Relaxed surfaces of Ti6C3O2 (C2/m)

Miller indices refer to the conventional cell with roughly a = 5.3 Å, b = 9.1 Å, c = 5.3 Å, beta = 109.5°. A slab's termination, or an adsorbate's site, needn't be the most stable one. Unless it was free, the lattice is the bulk crystal's, which may come from another functional.

A (131) slab (12 C, 8 O and 24 Ti atoms), relaxed in r2SCAN:
44
Lattice="6.7785 0 0 2.6982 8.1542 0 0 0 21.3018" pbc="T T F"
C 6.76 6.804 7.332
C 2.733 1.372 7.373
O 5.42 2.762 7.365
C 1.418 4.105 7.374
O 2.716 8.13 7.372
Ti 0.714 2.07 7.547
Ti 6.215 4.741 7.509
Ti 4.813 7.591 7.528
Ti 4.727 0.657 7.555
Ti 3.35 3.272 7.561
Ti 8.672 6.19 7.552
Ti 8.114 4.075 9.524
Ti 2.647 1.369 9.588
C 0.681 2.047 9.586
Ti 5.495 2.796 9.617
O 3.382 3.417 9.581
C 6.108 4.761 9.577
O 2.035 6.101 9.583
Ti 6.724 6.74 9.56
C 4.738 7.483 9.574
Ti 2.76 8.152 9.593
Ti 4.107 5.46 9.656
Ti 4.689 7.456 11.645
C 6.768 0.001 11.725
O 2.715 1.345 11.721
Ti 7.381 1.966 11.685
C 5.416 2.714 11.716
Ti 3.45 3.393 11.714
Ti 6.035 4.764 11.709
C 4.058 5.433 11.728
Ti 2.071 6.175 11.741
O 6.76 6.814 11.719
Ti 4.761 0.687 11.778
Ti 2.747 1.489 13.741
Ti 1.37 4.104 13.746
Ti 6.902 6.726 13.749
Ti 6.66 0.02 13.793
Ti 5.383 2.691 13.755
Ti 3.983 5.324 13.774
C 4.679 0.657 13.928
O 0.677 2 13.937
C 3.364 3.39 13.928
O 6.079 4.785 13.929
C 2.036 6.112 13.97

A (131) slab with CO added as an adsorbate (13 C, 9 O and 24 Ti atoms), relaxed in r2SCAN with the first 22 atoms held:
46
Lattice="6.7785 0 0 2.6982 8.1542 0 0 0 21.3018" pbc="T T F"
C 2.733 1.372 6.123
O 5.42 2.762 6.115
C 1.418 4.105 6.124
C 6.76 6.804 6.082
O 2.716 8.13 6.122
Ti 4.727 0.657 6.305
Ti 0.714 2.07 6.297
Ti 3.35 3.272 6.311
Ti 6.215 4.741 6.259
Ti 8.672 6.19 6.302
Ti 4.813 7.591 6.278
Ti 2.647 1.369 8.338
C 0.681 2.047 8.336
O 3.382 3.417 8.331
Ti 8.114 4.075 8.274
C 6.108 4.761 8.327
O 2.035 6.101 8.333
Ti 6.724 6.74 8.31
C 4.738 7.483 8.324
Ti 2.76 8.152 8.343
Ti 5.495 2.796 8.367
Ti 4.107 5.46 8.406
Ti 7.375 1.966 10.433
Ti 6.018 4.762 10.45
Ti 4.779 0.701 10.513
O 2.716 1.353 10.517
C 5.422 2.719 10.464
Ti 3.449 3.387 10.475
C 4.053 5.434 10.477
Ti 2.078 6.167 10.476
O 6.771 6.817 10.467
Ti 4.679 7.472 10.465
C 9.462 8.151 10.488
O 7.434 2.203 12.51
Ti 5.374 2.703 12.486
Ti 1.433 4.114 12.523
Ti 4.026 5.387 12.514
Ti 6.832 6.783 12.487
Ti 2.761 1.36 12.586
O 6.138 4.707 12.58
Ti 9.453 8.095 12.599
C 4.75 0.664 12.651
C 3.377 3.363 12.689
C 2.029 6.098 12.696
C 4.802 7.396 12.848
O 1.647 0.181 13.788

A (10-1) slab (12 C, 8 O and 24 Ti atoms), relaxed in r2SCAN:
44
Lattice="6.0635 0 0 0 9.1066 0 0 0 21.3561" pbc="T T F"
C 1.541 1.504 7.393
O 4.558 1.56 7.392
C 1.561 4.553 7.375
O 4.558 7.546 7.392
C 1.541 7.603 7.393
Ti 0.1 2.97 7.536
Ti 0.1 6.137 7.536
Ti 0.078 0 7.579
Ti 3.004 0 7.608
Ti 2.951 2.943 7.586
Ti 2.951 6.163 7.586
Ti 1.476 4.553 9.521
C 0.001 0 9.601
Ti 1.469 1.554 9.613
Ti 4.601 1.554 9.614
C 0.006 3.037 9.603
O 3.03 3.066 9.607
O 3.03 6.04 9.607
C 0.006 6.07 9.603
Ti 1.469 7.553 9.613
Ti 4.601 7.552 9.614
Ti 4.624 4.553 9.72
Ti 5.978 0 11.636
O 1.509 1.487 11.749
Ti 3.07 3 11.743
Ti 6.002 2.999 11.742
Ti 3.07 6.107 11.743
Ti 6.002 6.108 11.742
O 1.509 7.619 11.749
Ti 3.063 0 11.835
C 4.533 1.517 11.753
C 4.538 4.553 11.755
C 4.533 7.59 11.753
Ti 1.535 4.553 13.748
Ti 1.588 1.61 13.77
Ti 4.439 1.584 13.82
Ti 4.461 4.553 13.777
Ti 1.588 7.497 13.77
Ti 4.439 7.523 13.82
C 2.979 0 13.981
C 2.998 3.05 13.963
O 6.045 2.993 13.964
C 2.998 6.057 13.963
O 6.045 6.114 13.964

A (10-1) slab with CO added as an adsorbate (13 C, 9 O and 24 Ti atoms), relaxed in r2SCAN with the first 22 atoms held:
46
Lattice="6.0635 0 0 0 9.1066 0 0 0 21.3561" pbc="T T F"
C 1.541 1.504 6.143
O 4.558 1.56 6.142
C 1.561 4.553 6.125
O 4.558 7.546 6.142
C 1.541 7.603 6.143
Ti 0.078 0 6.329
Ti 2.951 2.943 6.336
Ti 0.1 2.97 6.286
Ti 0.1 6.137 6.286
Ti 2.951 6.163 6.336
Ti 3.004 0 6.358
Ti 1.476 4.553 8.271
C 0.001 0 8.351
Ti 1.469 1.554 8.363
Ti 4.601 1.554 8.364
C 0.006 3.037 8.353
O 3.03 3.066 8.357
O 3.03 6.04 8.357
C 0.006 6.07 8.353
Ti 1.469 7.553 8.363
Ti 4.601 7.552 8.364
Ti 4.624 4.553 8.47
Ti 3.071 0.005 10.545
Ti 5.972 0.024 10.457
O 1.514 1.495 10.543
C 4.529 1.517 10.519
Ti 3.076 2.995 10.506
Ti 5.993 2.998 10.486
C 4.538 4.552 10.503
Ti 3.07 6.098 10.493
Ti 5.996 6.11 10.474
O 1.514 7.623 10.5
C 4.534 7.593 10.492
Ti 1.567 4.563 12.532
Ti 4.473 4.559 12.502
Ti 1.562 7.541 12.51
Ti 1.569 1.491 12.622
Ti 4.503 1.49 12.632
O 0.019 3.181 12.565
O 0.009 6.016 12.625
Ti 4.488 7.559 12.553
C 3.011 3.02 12.693
C 3.01 6.042 12.737
C 3.003 9.096 12.698
C 0.004 9.012 12.864
O 0.043 0.93 13.82

A (001) slab (6 C, 4 O and 12 Ti atoms), relaxed in r2SCAN:
22
Lattice="5.2599 0 0 -2.6233 4.559 0 0 0 24.5887" pbc="T T F"
O 1.745 0.013 7.545
Ti 3.384 0.004 8.611
Ti -1.691 3.149 8.61
Ti 0.931 1.429 8.675
C 0.003 0.003 9.806
C 2.628 1.518 9.806
C 0.001 3.046 9.802
Ti 4.327 1.519 10.975
Ti 1.787 3.089 10.975
Ti -0.838 4.503 11.036
O 3.509 0.001 12.295
O 3.508 3.037 12.294
Ti 2.69 1.519 13.614
Ti -0.028 3.094 13.553
Ti 2.606 4.508 13.614
C -0.87 1.52 14.783
C 1.754 3.035 14.783
C -0.867 4.552 14.787
Ti 0.826 1.609 15.913
Ti -1.626 3.035 15.978
Ti 0.825 4.449 15.979
O 0.012 3.025 17.043

A (001) slab with CO added as an adsorbate (19 C, 13 O and 36 Ti atoms), relaxed in r2SCAN with the first 36 atoms held:
68
Lattice="-7.8833 4.559 0 -0.0132 -9.1181 0 0 0 24.5887" pbc="T T F"
O -6.152 -4.546 6.295
O -0.892 -4.546 6.295
O -3.515 0.013 6.295
Ti -1.704 -5.969 7.36
Ti -4.513 -4.555 7.361
Ti -6.966 -3.13 7.425
Ti -1.706 -3.13 7.425
Ti -4.327 -1.41 7.36
Ti -7.136 0.004 7.361
Ti -1.876 0.004 7.361
Ti -4.329 1.429 7.425
Ti -6.951 3.149 7.36
C -5.272 -6.073 8.552
C -0.012 -6.073 8.552
C -7.893 -4.556 8.556
C -2.633 -4.556 8.556
C -5.269 -3.041 8.556
C -0.009 -3.041 8.556
C -2.636 -1.514 8.552
C -5.257 0.003 8.556
C -2.632 1.518 8.556
Ti -0.946 -7.599 9.725
Ti -3.486 -6.029 9.725
Ti -3.569 -3.04 9.725
Ti -6.109 -1.47 9.725
Ti -0.849 -1.47 9.725
Ti -6.193 1.519 9.725
Ti -6.111 -4.615 9.786
Ti -0.852 -4.615 9.786
Ti -3.475 -0.056 9.786
O -1.765 -6.081 11.044
O -4.387 -4.558 11.045
O -4.389 -1.522 11.044
O -7.01 0.001 11.045
O -1.751 0.001 11.045
O -7.012 3.037 11.044
Ti -5.311 -6.031 12.31
Ti -0.025 -6.031 12.301
Ti -2.664 -4.614 12.339
Ti -2.663 -1.452 12.303
Ti -0.022 -0.049 12.348
Ti -2.583 -7.621 12.389
Ti -5.214 -3.03 12.374
Ti -5.296 -0.055 12.354
Ti -7.818 1.531 12.382
C -0.894 -7.581 13.501
C -3.516 -6.094 13.513
C -6.124 -4.562 13.533
C -0.875 -4.562 13.516
C -3.507 -3.036 13.507
C -0.867 -1.551 13.518
C -6.143 -1.519 13.541
C -3.513 -0.004 13.522
C -6.133 1.52 13.536
Ti -1.836 -2.972 14.641
Ti -4.452 1.59 14.646
Ti -1.637 -6.056 14.71
Ti -4.408 -4.684 14.704
Ti -7.12 -2.977 14.713
Ti -4.248 -1.483 14.702
Ti -7.057 -0.106 14.716
Ti -1.687 -0.132 14.784
Ti -6.908 3.135 14.819
O -5.113 -6.143 15.782
O -0.022 -6.018 15.781
O -2.683 -1.632 15.775
C -0.152 0.062 15.989
O -6.855 -4.283 16.383

A (001) slab with CO added as an adsorbate (19 C, 13 O and 36 Ti atoms), relaxed in r2SCAN with the first 36 atoms held:
68
Lattice="-7.8833 4.559 0 -0.0132 -9.1181 0 0 0 24.5887" pbc="T T F"
O -6.152 -4.546 6.295
O -0.892 -4.546 6.295
O -3.515 0.013 6.295
Ti -1.704 -5.969 7.36
Ti -4.513 -4.555 7.361
Ti -6.966 -3.13 7.425
Ti -1.706 -3.13 7.425
Ti -4.327 -1.41 7.36
Ti -7.136 0.004 7.361
Ti -1.876 0.004 7.361
Ti -4.329 1.429 7.425
Ti -6.951 3.149 7.36
C -5.272 -6.073 8.552
C -0.012 -6.073 8.552
C -7.893 -4.556 8.556
C -2.633 -4.556 8.556
C -5.269 -3.041 8.556
C -0.009 -3.041 8.556
C -2.636 -1.514 8.552
C -5.257 0.003 8.556
C -2.632 1.518 8.556
Ti -0.946 -7.599 9.725
Ti -3.486 -6.029 9.725
Ti -3.569 -3.04 9.725
Ti -6.109 -1.47 9.725
Ti -0.849 -1.47 9.725
Ti -6.193 1.519 9.725
Ti -6.111 -4.615 9.786
Ti -0.852 -4.615 9.786
Ti -3.475 -0.056 9.786
O -1.765 -6.081 11.044
O -4.387 -4.558 11.045
O -4.389 -1.522 11.044
O -7.01 0.001 11.045
O -1.751 0.001 11.045
O -7.012 3.037 11.044
Ti -5.301 -6.054 12.315
Ti -2.657 -1.48 12.315
Ti -2.559 -7.601 12.359
Ti -0.036 -6.045 12.356
Ti -2.668 -4.605 12.385
Ti -5.202 -3.023 12.368
Ti -0.066 -0.058 12.354
Ti -5.295 -0.025 12.391
Ti -7.816 1.521 12.407
C -6.17 -4.547 13.334
C -3.51 -6.074 13.431
C -3.49 0.008 13.54
C -0.884 -7.616 13.564
C -0.868 -4.554 13.564
C -3.52 -3.038 13.556
C -6.141 -1.514 13.561
C -0.884 -1.529 13.558
C -6.134 1.537 13.589
Ti -4.333 1.638 14.648
Ti -4.501 -4.618 14.714
Ti -7.036 -3.028 14.734
Ti -1.829 -2.985 14.693
Ti -4.257 -1.479 14.718
Ti -1.813 -0.117 14.718
Ti -6.941 3.155 14.718
Ti -1.678 -6.076 14.766
Ti -7.056 -0.103 14.756
O -6.231 -4.501 15.799
O -7.854 -1.556 15.791
O -2.653 -1.518 15.804
C -3.532 -6.178 15.952
O -2.961 -4.986 16.114

A (131) slab with H added as an adsorbate (12 C, 1 H, 8 O and 24 Ti atoms), relaxed in r2SCAN with the first 22 atoms held:
45
Lattice="6.7785 0 0 2.6982 8.1542 0 0 0 21.3018" pbc="T T F"
C 2.733 1.372 6.123
O 5.42 2.762 6.115
C 1.418 4.105 6.124
C 6.76 6.804 6.082
O 2.716 8.13 6.122
Ti 4.727 0.657 6.305
Ti 0.714 2.07 6.297
Ti 3.35 3.272 6.311
Ti 6.215 4.741 6.259
Ti 8.672 6.19 6.302
Ti 4.813 7.591 6.278
Ti 2.647 1.369 8.338
C 0.681 2.047 8.336
O 3.382 3.417 8.331
Ti 8.114 4.075 8.274
C 6.108 4.761 8.327
O 2.035 6.101 8.333
Ti 6.724 6.74 8.31
C 4.738 7.483 8.324
Ti 2.76 8.152 8.343
Ti 5.495 2.796 8.367
Ti 4.107 5.46 8.406
Ti 7.384 1.968 10.432
Ti 4.689 7.454 10.382
C 6.768 0.003 10.472
Ti 4.762 0.692 10.53
O 2.715 1.34 10.468
C 5.42 2.716 10.469
Ti 3.446 3.395 10.472
Ti 6.037 4.763 10.459
C 4.058 5.432 10.477
Ti 2.069 6.174 10.495
O 6.756 6.819 10.465
Ti 6.657 0.018 12.538
Ti 2.753 1.498 12.489
Ti 5.379 2.689 12.509
Ti 1.379 4.109 12.5
Ti 3.978 5.319 12.522
Ti 6.912 6.731 12.499
H 4.738 7.487 12.54
C 4.683 0.661 12.686
O 0.677 2.004 12.686
C 3.367 3.392 12.697
O 6.085 4.789 12.678
C 2.04 6.112 12.73

A (10-1) slab with H added as an adsorbate (12 C, 1 H, 8 O and 24 Ti atoms), relaxed in r2SCAN with the first 22 atoms held:
45
Lattice="6.0635 0 0 0 9.1066 0 0 0 21.3561" pbc="T T F"
C 1.541 1.504 6.143
O 4.558 1.56 6.142
C 1.561 4.553 6.125
O 4.558 7.546 6.142
C 1.541 7.603 6.143
Ti 0.078 0 6.329
Ti 2.951 2.943 6.336
Ti 0.1 2.97 6.286
Ti 0.1 6.137 6.286
Ti 2.951 6.163 6.336
Ti 3.004 0 6.358
Ti 1.476 4.553 8.271
C 0.001 0 8.351
Ti 1.469 1.554 8.363
Ti 4.601 1.554 8.364
C 0.006 3.037 8.353
O 3.03 3.066 8.357
O 3.03 6.04 8.357
C 0.006 6.07 8.353
Ti 1.469 7.553 8.363
Ti 4.601 7.552 8.364
Ti 4.624 4.553 8.47
Ti 5.977 0 10.372
O 1.506 1.482 10.502
C 4.535 1.517 10.502
Ti 3.071 2.998 10.497
Ti 6.005 3 10.489
C 4.54 4.553 10.509
Ti 3.071 6.109 10.496
Ti 6.005 6.107 10.489
O 1.505 7.624 10.502
C 4.535 7.59 10.502
Ti 3.066 0 10.579
Ti 1.6 1.611 12.523
Ti 1.542 4.553 12.502
Ti 4.458 4.554 12.53
Ti 1.599 7.496 12.523
H 6.062 -0.001 12.592
Ti 4.437 1.583 12.565
Ti 4.437 7.524 12.565
C 2.981 0 12.738
O 6.053 2.992 12.712
C 3.004 3.056 12.723
C 3.003 6.051 12.722
O 6.051 6.114 12.711

A (001) slab with H added as an adsorbate (18 C, 1 H, 12 O and 36 Ti atoms), relaxed in r2SCAN with the first 36 atoms held:
67
Lattice="-7.8833 4.559 0 -0.0132 -9.1181 0 0 0 24.5887" pbc="T T F"
O -6.152 -4.546 6.295
O -0.892 -4.546 6.295
O -3.515 0.013 6.295
Ti -1.704 -5.969 7.36
Ti -4.513 -4.555 7.361
Ti -6.966 -3.13 7.425
Ti -1.706 -3.13 7.425
Ti -4.327 -1.41 7.36
Ti -7.136 0.004 7.361
Ti -1.876 0.004 7.361
Ti -4.329 1.429 7.425
Ti -6.951 3.149 7.36
C -5.272 -6.073 8.552
C -0.012 -6.073 8.552
C -7.893 -4.556 8.556
C -2.633 -4.556 8.556
C -5.269 -3.041 8.556
C -0.009 -3.041 8.556
C -2.636 -1.514 8.552
C -5.257 0.003 8.556
C -2.632 1.518 8.556
Ti -0.946 -7.599 9.725
Ti -3.486 -6.029 9.725
Ti -3.569 -3.04 9.725
Ti -6.109 -1.47 9.725
Ti -0.849 -1.47 9.725
Ti -6.193 1.519 9.725
Ti -6.111 -4.615 9.786
Ti -0.852 -4.615 9.786
Ti -3.475 -0.056 9.786
O -1.765 -6.081 11.044
O -4.387 -4.558 11.045
O -4.389 -1.522 11.044
O -7.01 0.001 11.045
O -1.751 0.001 11.045
O -7.012 3.037 11.044
Ti -5.304 -6.026 12.306
Ti -0.033 -6.031 12.305
Ti -2.663 -1.462 12.305
Ti -2.584 -7.602 12.368
Ti -2.665 -4.614 12.357
Ti -5.207 -3.037 12.367
Ti -5.289 -0.056 12.371
Ti -0.029 -0.052 12.354
Ti -7.827 1.517 12.366
C -0.89 -7.595 13.53
C -3.519 -6.092 13.527
C -6.133 -4.557 13.533
C -0.871 -4.564 13.531
C -3.509 -3.033 13.527
C -6.133 -1.525 13.539
C -0.875 -1.534 13.527
C -3.506 0 13.538
C -6.13 1.513 13.535
Ti -1.639 -6.051 14.722
Ti -4.418 -4.682 14.722
Ti -7.097 -2.976 14.664
Ti -1.829 -2.966 14.657
Ti -4.253 -1.496 14.728
Ti -7.047 -0.127 14.728
Ti -1.763 -0.123 14.721
Ti -4.455 1.598 14.665
Ti -6.893 3.08 14.719
H -7.885 -4.557 15.683
O -5.244 -6.083 15.789
O -0.017 -6.079 15.792
O -2.62 -1.551 15.787

A (131) slab (15 C, 10 O and 30 Ti atoms), relaxed in r2SCAN:
55
Lattice="6.7785 0 0 2.6982 8.1542 0 0 0 23.4469" pbc="T T F"
C 6.76 6.803 7.326
C 2.733 1.372 7.373
O 5.42 2.759 7.359
C 1.416 4.105 7.368
O 2.716 8.132 7.364
Ti 0.71 2.069 7.546
Ti 6.216 4.741 7.503
Ti 4.813 7.588 7.525
Ti 4.725 0.654 7.551
Ti 3.352 3.273 7.564
Ti 8.677 6.187 7.555
Ti 8.117 4.077 9.516
Ti 2.648 1.373 9.586
C 0.676 2.046 9.588
Ti 5.485 2.799 9.607
O 3.378 3.411 9.595
C 6.109 4.76 9.577
Ti 4.11 5.461 9.645
O 2.03 6.105 9.595
Ti 6.725 6.739 9.557
C 4.744 7.485 9.573
Ti 2.775 8.147 9.582
Ti 4.728 7.471 11.63
C 0 0 11.723
O 2.699 1.363 11.729
Ti 7.375 1.951 11.681
C 5.417 2.713 11.717
Ti 3.458 3.387 11.743
Ti 6.019 4.767 11.704
C 4.06 5.441 11.73
O 6.778 6.791 11.718
Ti 4.749 0.683 11.817
Ti 2.102 6.203 11.766
Ti 5.367 2.693 13.802
Ti 3.991 5.355 13.84
Ti 6.701 0.007 13.865
C 4.733 0.669 13.874
Ti 2.751 1.415 13.89
O 7.446 2.049 13.852
C 3.368 3.394 13.87
Ti 1.36 4.077 13.931
O 6.099 4.744 13.852
C 2.022 6.109 13.859
Ti 6.829 6.781 13.861
Ti 4.664 0.566 15.922
Ti 0.799 1.967 15.892
Ti 3.261 3.414 15.944
Ti 6.125 4.881 15.883
Ti 8.767 6.085 15.901
Ti 4.751 7.5 15.896
O 6.76 0.022 16.083
C 2.716 1.351 16.121
C 8.061 4.049 16.079
O 4.057 5.395 16.088
C 6.744 6.782 16.074

A (10-1) slab (15 C, 10 O and 30 Ti atoms), relaxed in r2SCAN:
55
Lattice="6.0635 0 0 0 9.1066 0 0 0 23.5033" pbc="T T F"
C 1.542 1.504 7.396
O 4.558 1.556 7.388
C 1.561 4.553 7.368
C 1.542 7.603 7.396
O 4.558 7.55 7.388
Ti 0.099 2.974 7.532
Ti 0.099 6.133 7.532
Ti 0.075 0 7.586
Ti 3.002 0 7.607
Ti 2.953 2.949 7.587
Ti 2.953 6.158 7.587
Ti 1.478 4.553 9.52
C 0.003 0 9.605
Ti 1.466 1.562 9.615
Ti 4.605 1.561 9.61
C 0.005 3.037 9.601
O 3.031 3.058 9.617
O 3.031 6.049 9.617
C 0.005 6.07 9.601
Ti 1.466 7.545 9.615
Ti 4.605 7.546 9.61
Ti 4.622 4.553 9.705
Ti 5.997 0 11.635
Ti 5.995 2.993 11.732
Ti 5.995 6.114 11.732
O 1.507 1.494 11.752
C 4.539 1.512 11.752
Ti 3.083 2.993 11.771
C 4.539 4.553 11.752
Ti 3.083 6.114 11.771
O 1.507 7.613 11.752
C 4.539 7.595 11.752
Ti 3.081 0 11.868
Ti 4.456 4.553 13.798
C 3.011 0 13.899
Ti 1.549 1.562 13.888
Ti 4.473 1.561 13.893
C 3.01 3.037 13.902
O 6.047 3.058 13.887
O 6.047 6.049 13.887
C 3.01 6.07 13.902
Ti 1.549 7.545 13.888
Ti 4.473 7.546 13.893
Ti 1.537 4.553 13.984
Ti 0.013 0 15.896
Ti 2.939 0 15.917
Ti 0.062 2.949 15.916
Ti 0.062 6.158 15.916
Ti 2.915 2.974 15.971
Ti 2.915 6.133 15.971
C 1.473 1.504 16.107
O 4.52 1.556 16.115
C 1.454 4.553 16.135
C 1.473 7.603 16.107
O 4.52 7.55 16.115

A (001) slab (9 C, 6 O and 18 Ti atoms), relaxed in r2SCAN:
33
Lattice="5.2599 0 0 -2.6233 4.559 0 0 0 29.533" pbc="T T F"
O 1.743 0.009 7.549
Ti 3.383 0 8.615
Ti -1.691 3.146 8.614
Ti 0.931 1.426 8.678
C 0.003 0.001 9.811
C 2.627 1.516 9.806
C 0 3.044 9.807
Ti 4.326 1.519 10.976
Ti 1.784 3.088 10.978
Ti -0.84 4.5 11.039
O 3.51 3.037 12.295
O 0.89 4.556 12.296
Ti 2.693 1.519 13.587
Ti -0.029 3.088 13.588
Ti 2.604 4.509 13.634
C 1.748 0.003 14.767
C -0.87 1.515 14.766
C 1.757 3.038 14.767
Ti 0.91 1.568 15.899
Ti -1.716 2.989 15.945
Ti 0.822 4.558 15.946
O 2.624 1.521 17.237
O 0.004 3.039 17.238
Ti -0.905 1.577 18.494
Ti 1.73 2.988 18.555
Ti -0.811 4.558 18.557
C 3.511 0.002 19.727
C 0.875 1.517 19.722
C -1.745 3.033 19.726
Ti 5.206 0.092 20.855
Ti 2.755 1.518 20.918
Ti -0.054 2.931 20.919
O -0.865 1.509 21.984
